Relaxed surfaces of InSc3S6 (I41/amd)

Miller indices refer to the conventional cell with roughly a = 7.6 Å, c = 32.0 Å. A slab's termination, or an adsorbate's site, needn't be the most stable one. Unless it was free, the lattice is the bulk crystal's, which may come from another functional.

A (001) slab (4 In, 24 S and 12 Sc atoms), relaxed in r2SCAN:
40
Lattice="7.5737 0 0 0 7.5737 0 0 0 28.4826" pbc="T T F"
S 0 4.012 7.352
S 0 7.349 7.352
S 3.787 3.97 7.707
S 3.787 7.391 7.707
Sc 1.942 5.68 7.804
Sc 5.632 5.68 7.804
In 0 1.893 8.581
Sc 3.787 0.059 10.219
S 1.95 1.893 10.236
S 5.623 1.893 10.236
Sc 3.787 3.727 10.219
S 2.017 5.68 10.284
S 5.557 5.68 10.284
In 0 5.68 11.742
S 3.787 0.136 12.744
S 3.787 3.651 12.744
Sc 2.037 1.893 12.846
Sc 5.537 1.893 12.846
S 0 0.177 13.028
S 0 3.61 13.028
S 1.717 1.893 15.455
S 5.857 1.893 15.455
Sc 0 3.93 15.637
Sc 0 7.43 15.637
S 1.757 5.68 15.738
S 5.816 5.68 15.738
In 3.787 1.893 16.741
S 0 3.844 18.246
S 3.787 3.911 18.199
S 0 7.517 18.246
S 3.787 7.45 18.199
Sc 1.834 5.68 18.264
Sc 5.74 5.68 18.264
In 0 1.893 19.902
Sc 3.787 3.835 20.679
Sc 3.787 7.525 20.679
S 2.077 5.68 20.776
S 5.497 5.68 20.776
S 2.118 1.893 21.13
S 5.455 1.893 21.13

A (110) slab (8 In, 48 S and 24 Sc atoms), relaxed in r2SCAN with the first 38 atoms held:
80
Lattice="10.7109 0 0 -5.3554 16.0534 0 0 0 25.6109" pbc="T T F"
S -2.556 10.805 11.345
S -0.122 13.275 11.345
S 8.098 0.045 11.402
S -0.091 2.526 11.375
Sc 8.139 2.646 11.361
Sc 5.25 5.38 11.361
S 2.769 5.501 11.375
S 5.291 7.982 11.402
Sc 0 0 11.467
Sc 2.678 8.027 11.467
S 0.065 8.072 11.531
S -2.742 16.009 11.531
S 5.477 2.778 11.588
S 7.911 5.249 11.588
S 2.586 10.552 11.558
Sc 0.105 10.673 11.572
Sc -2.783 13.407 11.572
S 5.447 13.528 11.558
In 6.694 9.485 12.805
In 1.339 14.595 12.805
S 7.911 2.778 14.023
S 5.477 5.249 14.023
Sc 2.572 10.673 14.039
Sc 5.461 13.407 14.039
Sc 2.678 0 14.144
Sc 0 8.027 14.144
S 2.613 8.072 14.08
S 0.091 10.552 14.053
S -2.769 13.528 14.053
S -5.291 16.009 14.08
S 5.291 0.045 14.209
S 2.769 2.526 14.236
Sc 5.25 2.646 14.25
Sc 8.139 5.38 14.25
S -0.091 5.501 14.236
S -2.613 7.982 14.209
S 5.234 10.805 14.266
S 2.799 13.275 14.266
S 5.551 10.486 8.33
S 2.419 13.254 8.433
S 2.571 2.8 8.619
S 0.12 5.176 8.56
S 7.975 8.143 8.668
S 0.169 15.884 8.652
S 5.141 5.553 8.826
S 10.592 0.008 8.899
S 8.144 2.416 8.855
Sc 5.453 8.028 8.91
S 2.865 8.315 8.886
Sc -2.608 10.731 8.893
S -0.076 10.792 8.934
Sc -0.102 13.338 8.883
Sc 2.757 15.953 8.928
Sc -0.036 2.529 8.992
Sc 2.637 5.303 9.001
In 3.189 10.956 9.02
S -2.589 13.22 8.953
In 4.087 1.388 9.969
In -1.326 6.57 9.984
In 9.386 1.458 15.626
In 4.087 6.639 15.641
Sc 2.637 2.717 16.61
Sc -0.035 5.498 16.618
In -2.169 13.127 16.593
Sc 5.455 0 16.7
S -0.118 8.019 16.712
Sc -2.598 8.128 16.683
Sc 5.254 10.743 16.728
S 2.766 10.861 16.658
Sc 2.747 13.35 16.717
S 5.279 13.289 16.677
S -2.491 15.771 16.726
S 5.143 2.475 16.785
S 8.143 5.611 16.756
S 2.621 15.938 16.94
S 2.574 5.224 16.99
S 5.522 8.196 16.958
S 0.12 2.852 17.05
S -2.937 10.828 17.178
S 0.194 13.595 17.281
